Relaxed crystal structures

Zn3MnSe4 (P-43m), relaxed in r2SCAN:
{"group": "P-43m", "cell": {"a": 5.72}, "sites": [["Zn", "3c", 0, 0.5, 0.5], ["Mn", "1a", 0, 0, 0], ["Se", "4e", 0.2547, 0.2547, 0.2547]]}

Hg3MnSe4 (P-43m), relaxed in r2SCAN:
{"group": "P-43m", "cell": {"a": 6.1}, "sites": [["Hg", "3c", 0, 0.5, 0.5], ["Mn", "1a", 0, 0, 0], ["Se", "4e", 0.2405, 0.2405, 0.2405]]}

K2PbMnSe4 (I-42m), relaxed in r2SCAN:
{"group": "I-42m", "cell": {"a": 8.138, "c": 6.921}, "sites": [["K", "4c", 0, 0.5, 0], ["Pb", "2a", 0, 0, 0], ["Mn", "2b", 0, 0, 0.5], ["Se", "8i", 0.1709, 0.1709, 0.2572]]}

Li2PbMnS4 (I-42m), relaxed in r2SCAN:
{"group": "I-42m", "cell": {"a": 6.363, "c": 8.246}, "sites": [["Li", "4d", 0, 0.5, 0.25], ["Mn", "2a", 0, 0, 0], ["Pb", "2b", 0, 0, 0.5], ["S", "8i", 0.2108, 0.2108, 0.1384]]}

K2PbMnS4 (I222), relaxed in r2SCAN:
{"group": "I222", "cell": {"a": 7.055, "b": 7.568, "c": 7.844}, "sites": [["K", "2a", 0, 0, 0], ["K", "2b", 0.5, 0, 0], ["Pb", "2c", 0, 0, 0.5], ["Mn", "2d", 0, 0.5, 0], ["S", "8k", 0.2054, 0.3543, 0.8288]]}

Na2MnTiS4 (P2/m), relaxed in r2SCAN:
{"group": "P2/m", "cell": {"a": 6.423, "b": 3.599, "c": 6.85, "beta": 108.44}, "sites": [["Mn", "1a", 0, 0, 0], ["Ti", "1e", 0.5, 0.5, 0], ["Na", "1f", 0, 0.5, 0.5], ["Na", "1g", 0.5, 0, 0.5], ["S", "2m", 0.7235, 0, 0.2136], ["S", "2n", 0.243, 0.5, 0.2044]]}

Na2MnSnS4 (P2/m), relaxed in r2SCAN:
{"group": "P2/m", "cell": {"a": 6.507, "b": 3.771, "c": 6.928, "beta": 107.92}, "sites": [["Mn", "1a", 0, 0, 0], ["Sn", "1e", 0.5, 0.5, 0], ["Na", "1f", 0, 0.5, 0.5], ["Na", "1g", 0.5, 0, 0.5], ["S", "2m", 0.739, 0, 0.2206], ["S", "2n", 0.2447, 0.5, 0.2108]]}

K3CoMnS3 (Pm), relaxed in r2SCAN:
{"group": "Pm", "cell": {"a": 7.241, "b": 4.473, "c": 7.292, "beta": 119.32}, "sites": [["K", "1a", 0, 0, 0], ["K", "1a", 0.2782, 0, 0.5906], ["K", "1a", 0.5967, 0, 0.333], ["Co", "1b", 0.9754, 0.5, 0.6433], ["Mn", "1b", 0.6223, 0.5, 0.9724], ["S", "1b", 0.2882, 0.5, 0.9443], ["S", "1b", 0.6697, 0.5, 0.6805], ["S", "1b", 0.9141, 0.5, 0.3095]]}

MnZnSi2As4 (I-4), relaxed in r2SCAN:
{"group": "I-4", "cell": {"a": 5.689, "c": 10.891}, "sites": [["Zn", "2a", 0, 0, 0], ["Mn", "2c", 0, 0.5, 0.25], ["Si", "2b", 0, 0, 0.5], ["Si", "2d", 0, 0.5, 0.75], ["As", "8g", 0.2694, 0.2461, 0.1236]]}

MnZnSn2As4 (I-4), relaxed in r2SCAN:
{"group": "I-4", "cell": {"a": 5.91, "c": 11.858}, "sites": [["Zn", "2a", 0, 0, 0], ["Mn", "2c", 0, 0.5, 0.25], ["Sn", "2b", 0, 0, 0.5], ["Sn", "2d", 0, 0.5, 0.75], ["As", "8g", 0.2313, 0.2461, 0.1234]]}

Li2CrMn2As3 (R-3m), relaxed in r2SCAN:
{"group": "R-3m", "cell": {"a": 4.098, "c": 28.855}, "sites": [["Cr", "3a", 0, 0, 0], ["As", "3b", 0, 0, 0.5], ["As", "6c", 0, 0, 0.2889], ["Li", "6c", 0, 0, 0.403], ["Mn", "6c", 0, 0, 0.2023]]}

Mg3MnS4 (Pm-3m), relaxed in r2SCAN:
{"group": "Pm-3m", "cell": {"a": 5.195}, "sites": [["Mn", "1a", 0, 0, 0], ["Mg", "3c", 0, 0.5, 0.5], ["S", "1b", 0.5, 0.5, 0.5], ["S", "3d", 0.5, 0, 0]]}
